Relaxed structures: Pm-3m MgAg(100) on Fm-3m Cu(100)

5 cells of MgAg(100) on 9 of Cu(100), with [02-1] along [011]; the film is strained by +3.1% and +3.1% in the plane and −3.7% along its normal. The learned potential PET-MAD placed the film on the substrate, for up to three pairs of terminations. DFT then relaxed up to 6 Å on each side of the interface, with the rest of the substrate held and the rest of the film rigid, and the same atoms of each slab alone.

The interface (20 Ag, 63 Cu and 20 Mg atoms), relaxed in r2SCAN+rVV10:
103
Lattice="7.5718 0 0 0 7.5718 0 0 0 38.4" pbc="T T F"
Cu 0 2.523 7.537
Cu 2.524 2.523 7.537
Cu 5.048 2.523 7.537
Cu 0 5.047 7.537
Cu 2.524 5.047 7.537
Cu 5.048 5.047 7.537
Cu 0 7.57 7.537
Cu 2.524 7.57 7.537
Cu 5.048 7.57 7.537
Cu 1.261 1.261 9.255
Cu 3.785 1.261 9.255
Cu 6.309 1.261 9.255
Cu 1.261 3.784 9.255
Cu 3.785 3.784 9.255
Cu 6.309 3.784 9.255
Cu 1.261 6.308 9.255
Cu 3.785 6.308 9.255
Cu 6.309 6.308 9.255
Cu 0.001 0.001 11.033
Cu 2.525 0.001 11.033
Cu 5.048 0.001 11.033
Cu 0.001 2.525 11.033
Cu 2.525 2.525 11.033
Cu 5.048 2.525 11.033
Cu 0.001 5.049 11.033
Cu 2.525 5.049 11.033
Cu 5.048 5.049 11.033
Cu 1.262 1.262 12.787
Cu 3.786 1.262 12.787
Cu 6.31 1.262 12.787
Cu 1.262 3.786 12.787
Cu 3.786 3.786 12.787
Cu 6.31 3.786 12.787
Cu 1.262 6.31 12.787
Cu 3.786 6.31 12.787
Cu 6.31 6.31 12.787
Cu 2.516 0.003 14.573
Cu 0.014 2.529 14.576
Cu 2.528 2.531 14.572
Cu 5.056 2.519 14.572
Cu 0 5.048 14.588
Cu 5.053 5.034 14.577
Cu 2.519 5.061 14.576
Cu 5.045 7.563 14.573
Cu 7.559 7.567 14.576
Cu 6.292 1.248 16.322
Cu 1.283 1.277 16.324
Cu 3.8 3.764 16.321
Cu 3.771 6.327 16.323
Cu 3.788 1.26 16.371
Cu 1.295 3.837 16.376
Cu 6.361 3.755 16.376
Cu 1.211 6.341 16.378
Cu 6.279 6.259 16.377
Cu 7.418 0.051 18.065
Cu 0.159 2.483 18.065
Cu 5 4.889 18.063
Cu 2.568 5.201 18.066
Cu 4.955 7.468 18.149
Cu 2.426 0.093 18.151
Cu 5.15 2.426 18.151
Cu 2.624 2.62 18.152
Cu 7.568 5.049 18.286
Ag 3.791 1.251 20.105
Ag 6.666 3.108 20.215
Ag 1.913 4.133 20.207
Ag 5.647 5.945 20.209
Ag 0.904 6.96 20.208
Mg 1.45 1.872 21.546
Mg 4.402 3.591 21.541
Mg 3.163 6.486 21.546
Mg 6.125 0.628 21.553
Mg 7.568 5.039 21.871
Ag 3.785 1.253 23.103
Ag 6.774 2.755 23.175
Ag 2.282 4.24 23.174
Ag 5.285 5.831 23.175
Ag 0.799 7.32 23.175
Mg 6.056 0.494 24.776
Mg 1.513 2.008 24.776
Mg 4.542 3.522 24.776
Mg 7.571 5.037 24.776
Mg 3.028 6.551 24.776
Ag 3.785 1.251 26.358
Ag 6.814 2.765 26.358
Ag 2.271 4.28 26.358
Ag 5.299 5.794 26.358
Ag 0.756 7.308 26.358
Mg 6.057 0.494 27.892
Mg 1.514 2.008 27.892
Mg 4.543 3.522 27.892
Mg 0 5.037 27.892
Mg 3.028 6.551 27.892
Ag 3.785 1.251 29.513
Ag 6.813 2.765 29.513
Ag 2.27 4.28 29.513
Ag 5.299 5.794 29.513
Ag 0.756 7.308 29.513
Mg 6.054 0.495 30.99
Mg 1.511 2.009 30.99
Mg 4.54 3.523 30.99
Mg 7.568 5.038 30.99
Mg 3.025 6.552 30.99

The strained slab of Pm-3m MgAg(100) alone (20 Ag and 20 Mg atoms), relaxed in r2SCAN+rVV10:
40
Lattice="7.5718 0 0 0 7.5718 0 0 0 24" pbc="T T F"
Ag 3.789 1.245 6.565
Ag 6.82 2.764 6.565
Ag 2.273 4.282 6.566
Ag 5.302 5.79 6.566
Ag 0.761 7.301 6.566
Mg 6.062 0.491 8.047
Mg 1.518 2.004 8.046
Mg 4.546 3.518 8.047
Mg 0.002 5.033 8.05
Mg 3.033 6.548 8.05
Ag 3.79 1.247 9.62
Ag 6.819 2.761 9.621
Ag 2.274 4.274 9.621
Ag 5.304 5.791 9.621
Ag 0.76 7.305 9.621
Mg 6.061 0.49 11.194
Mg 1.518 2.004 11.194
Mg 4.547 3.518 11.194
Mg 0.004 5.033 11.194
Mg 3.033 6.547 11.194
Ag 3.79 1.247 12.777
Ag 6.818 2.761 12.777
Ag 2.275 4.276 12.777
Ag 5.304 5.79 12.777
Ag 0.761 7.304 12.777
Mg 6.062 0.489 14.31
Mg 1.519 2.004 14.31
Mg 4.548 3.518 14.31
Mg 0.005 5.032 14.31
Mg 3.033 6.547 14.31
Ag 3.79 1.247 15.932
Ag 6.818 2.761 15.932
Ag 2.275 4.276 15.932
Ag 5.304 5.79 15.932
Ag 0.761 7.304 15.932
Mg 6.059 0.491 17.408
Mg 1.516 2.005 17.408
Mg 4.545 3.519 17.408
Mg 0.002 5.034 17.408
Mg 3.03 6.548 17.408

The interface (20 Ag, 63 Cu and 20 Mg atoms), relaxed in r2SCAN+rVV10:
103
Lattice="7.5718 0 0 0 7.5718 0 0 0 38.4" pbc="T T F"
Cu 0 2.523 7.406
Cu 2.524 2.523 7.406
Cu 5.048 2.523 7.406
Cu 0 5.047 7.406
Cu 2.524 5.047 7.406
Cu 5.048 5.047 7.406
Cu 0 7.57 7.406
Cu 2.524 7.57 7.406
Cu 5.048 7.57 7.406
Cu 1.261 1.261 9.124
Cu 3.785 1.261 9.124
Cu 6.309 1.261 9.124
Cu 1.261 3.784 9.124
Cu 3.785 3.784 9.124
Cu 6.309 3.784 9.124
Cu 1.261 6.308 9.124
Cu 3.785 6.308 9.124
Cu 6.309 6.308 9.124
Cu 0.001 0.001 10.902
Cu 2.525 0.001 10.902
Cu 5.048 0.001 10.902
Cu 0.001 2.525 10.902
Cu 2.525 2.525 10.902
Cu 5.048 2.525 10.902
Cu 0.001 5.049 10.902
Cu 2.525 5.049 10.902
Cu 5.048 5.049 10.902
Cu 1.262 1.262 12.655
Cu 3.786 1.262 12.655
Cu 6.31 1.262 12.655
Cu 1.262 3.786 12.655
Cu 3.786 3.786 12.655
Cu 6.31 3.786 12.655
Cu 1.262 6.31 12.655
Cu 3.786 6.31 12.655
Cu 6.31 6.31 12.655
Cu 5.051 0.004 14.438
Cu 7.57 0.01 14.437
Cu 0.01 2.528 14.439
Cu 2.528 2.513 14.438
Cu 5.047 2.522 14.441
Cu 0.002 5.043 14.44
Cu 2.521 5.046 14.44
Cu 5.048 5.049 14.446
Cu 2.512 7.568 14.436
Cu 3.81 1.233 16.231
Cu 1.26 1.257 16.192
Cu 6.295 1.295 16.242
Cu 1.292 3.797 16.241
Cu 3.771 3.755 16.198
Cu 6.339 3.771 16.196
Cu 1.232 6.282 16.236
Cu 3.748 6.325 16.188
Cu 6.327 6.347 16.188
Cu 5.043 5.07 17.758
Cu 7.533 0.059 17.971
Cu 2.576 2.437 17.956
Cu 0.072 2.564 17.975
Cu 7.529 5.035 18.045
Cu 2.454 7.517 17.954
Cu 5.054 7.552 18.046
Cu 5.049 2.574 18.073
Cu 2.555 5.036 18.078
Mg 3.57 0.587 20.174
Mg 6.529 1.719 20.157
Mg 1.834 3.487 20.17
Mg 5.07 4.882 20.177
Mg 0.71 6.45 20.162
Ag 2.878 5.719 21.748
Ag 5.829 7.113 21.749
Ag 1.27 1.173 21.789
Ag 4.268 2.736 21.771
Ag 7.253 4.161 21.771
Mg 3.561 0.41 23.276
Mg 6.545 1.883 23.27
Mg 2.009 3.453 23.279
Mg 5.055 4.935 23.328
Mg 0.538 6.437 23.268
Ag 1.27 1.152 24.888
Ag 4.299 2.666 24.888
Ag 7.328 4.181 24.888
Ag 2.785 5.695 24.888
Ag 5.813 7.209 24.888
Mg 3.542 0.395 26.471
Mg 6.571 1.909 26.471
Mg 2.027 3.423 26.471
Mg 5.056 4.938 26.471
Mg 0.513 6.452 26.471
Ag 1.269 1.153 28.023
Ag 4.298 2.668 28.023
Ag 7.327 4.182 28.023
Ag 2.784 5.696 28.023
Ag 5.812 7.211 28.023
Mg 3.539 0.394 29.636
Mg 6.568 1.908 29.636
Mg 2.025 3.423 29.636
Mg 5.054 4.937 29.636
Mg 0.511 6.451 29.636
Ag 1.267 1.153 31.068
Ag 4.296 2.667 31.068
Ag 7.324 4.182 31.068
Ag 2.781 5.696 31.068
Ag 5.81 7.21 31.068

The strained slab of Pm-3m MgAg(100) alone (20 Ag and 20 Mg atoms), relaxed in r2SCAN+rVV10:
40
Lattice="7.5718 0 0 0 7.5718 0 0 0 24" pbc="T T F"
Mg 3.542 0.387 6.531
Mg 6.571 1.908 6.531
Mg 2.03 3.417 6.53
Mg 5.058 4.933 6.533
Mg 0.512 6.45 6.53
Ag 1.271 1.148 8.011
Ag 4.299 2.659 8.012
Ag 7.334 4.178 8.013
Ag 2.782 5.688 8.01
Ag 5.814 7.208 8.012
Mg 3.542 0.388 9.604
Mg 6.572 1.906 9.604
Mg 2.03 3.418 9.605
Mg 5.057 4.933 9.603
Mg 0.514 6.449 9.604
Ag 1.271 1.147 11.234
Ag 4.3 2.661 11.234
Ag 7.329 4.176 11.234
Ag 2.786 5.69 11.234
Ag 5.814 7.205 11.234
Mg 3.543 0.39 12.816
Mg 6.572 1.904 12.816
Mg 2.029 3.419 12.816
Mg 5.057 4.933 12.816
Mg 0.514 6.447 12.816
Ag 1.27 1.149 14.369
Ag 4.299 2.663 14.369
Ag 7.328 4.177 14.369
Ag 2.785 5.692 14.369
Ag 5.813 7.206 14.369
Mg 3.541 0.389 15.982
Mg 6.569 1.904 15.982
Mg 2.026 3.418 15.982
Mg 5.055 4.932 15.982
Mg 0.512 6.447 15.982
Ag 1.268 1.148 17.414
Ag 4.297 2.663 17.414
Ag 7.326 4.177 17.414
Ag 2.783 5.691 17.414
Ag 5.811 7.206 17.414
